Relaxed structures: Hf(0001) on CaF2(110) (fluorite structure)

The metal film is strained to fit the substrate, and the learned potential PET-MAD placed it. DFT then relaxed the substrate's upper half and the film's two nearest planes, with the rest of the film rigid.

The substrate's slab alone (25 Ca and 50 F atoms), relaxed in r2SCAN+rVV10:
75
Lattice="-7.6596 5.4162 0 -3.8298 -10.8323 0 0 0 29.3712" pbc="T T F"
F -9.575 -6.705 5.501
F -5.745 -6.705 5.501
F -9.575 -4.122 5.5
F -5.745 -4.122 5.5
F -1.915 -4.122 5.5
F -9.575 -1.289 5.501
F -5.745 -1.289 5.501
F -1.915 -1.289 5.501
F -5.745 1.294 5.5
F -1.915 1.294 5.5
Ca -3.83 -10.83 5.657
Ca -7.66 -5.414 5.657
Ca -3.83 -5.414 5.657
Ca -7.66 0.002 5.657
Ca -3.83 0.003 5.657
F -3.83 -9.47 7.443
Ca -5.745 -8.123 7.361
F -7.66 -6.774 7.443
F -3.83 -6.774 7.443
F -7.66 -4.054 7.443
F -3.83 -4.054 7.443
Ca -9.575 -2.706 7.361
Ca -5.745 -2.706 7.361
Ca -1.915 -2.706 7.361
F -7.66 -1.358 7.443
F -3.83 -1.358 7.443
F -7.66 1.362 7.443
F -3.83 1.362 7.443
Ca -5.745 2.71 7.361
F -7.66 4.058 7.443
F -5.745 -6.77 9.341
Ca -7.66 -5.416 9.341
Ca -3.83 -5.416 9.341
F -9.575 -4.062 9.341
F -5.745 -4.062 9.341
F -1.915 -4.062 9.341
F -9.575 -1.354 9.341
F -5.745 -1.354 9.341
F -1.915 -1.354 9.341
Ca -7.66 0 9.341
Ca -3.83 0 9.341
Ca 0 0 9.341
F -5.745 1.354 9.341
F -1.915 1.354 9.341
F -5.745 4.062 9.341
F -3.83 -9.472 11.239
F -7.66 -6.776 11.239
F -3.83 -6.776 11.239
F -7.66 -4.056 11.239
F -3.83 -4.056 11.239
F -7.66 -1.36 11.239
F -3.83 -1.36 11.239
F -7.66 1.36 11.239
F -3.83 1.36 11.239
F -7.66 4.056 11.239
Ca -5.745 -8.124 11.322
Ca -9.575 -2.708 11.322
Ca -5.745 -2.708 11.322
Ca -1.915 -2.708 11.322
Ca -5.745 2.708 11.322
Ca -7.66 -5.415 13.025
Ca -3.83 -5.415 13.025
Ca -7.66 0.001 13.025
Ca -3.83 0.001 13.025
Ca 0 0.001 13.025
F -9.575 -6.707 13.18
F -5.745 -6.707 13.18
F -9.575 -4.123 13.18
F -5.745 -4.123 13.18
F -1.915 -4.123 13.18
F -9.575 -1.29 13.18
F -5.745 -1.29 13.18
F -1.915 -1.29 13.18
F -5.745 1.293 13.18
F -1.915 1.293 13.18

The strained film alone (48 Hf atoms), relaxed in r2SCAN+rVV10:
48
Lattice="-7.6596 5.4162 0 -3.8298 -10.8323 0 0 0 29.3712" pbc="T T F"
Hf -3.563 -8.472 15.456
Hf -6.116 -6.667 15.456
Hf -3.244 -5.313 15.456
Hf -8.669 -4.862 15.456
Hf -5.797 -3.508 15.456
Hf -2.925 -2.154 15.456
Hf -8.35 -1.702 15.456
Hf -5.478 -0.348 15.456
Hf -2.606 1.006 15.456
Hf -8.031 1.457 15.456
Hf -5.159 2.811 15.456
Hf -7.712 4.617 15.456
Hf -4.604 -9.95 17.833
Hf -7.158 -8.145 17.833
Hf -4.285 -6.791 17.833
Hf -9.711 -6.339 17.833
Hf -6.839 -4.985 17.833
Hf -3.966 -3.631 17.833
Hf -9.392 -3.18 17.833
Hf -1.094 -2.277 17.833
Hf -6.519 -1.826 17.833
Hf -3.647 -0.472 17.833
Hf -9.073 -0.021 17.833
Hf -6.2 1.333 17.833
Hf -3.573 -8.494 20.476
Hf -6.126 -6.688 20.476
Hf -3.254 -5.334 20.476
Hf -8.679 -4.883 20.476
Hf -5.807 -3.529 20.476
Hf -2.934 -2.175 20.476
Hf -8.36 -1.723 20.476
Hf -5.488 -0.369 20.476
Hf -2.615 0.985 20.476
Hf -8.041 1.436 20.476
Hf -5.169 2.79 20.476
Hf -7.722 4.596 20.476
Hf -4.637 -9.998 22.99
Hf -7.19 -8.193 22.99
Hf -4.317 -6.839 22.99
Hf -9.743 -6.387 22.99
Hf -6.871 -5.033 22.99
Hf -3.998 -3.679 22.99
Hf -9.424 -3.228 22.99
Hf -1.126 -2.325 22.99
Hf -6.552 -1.874 22.99
Hf -3.679 -0.52 22.99
Hf -9.105 -0.068 22.99
Hf -6.232 1.286 22.99
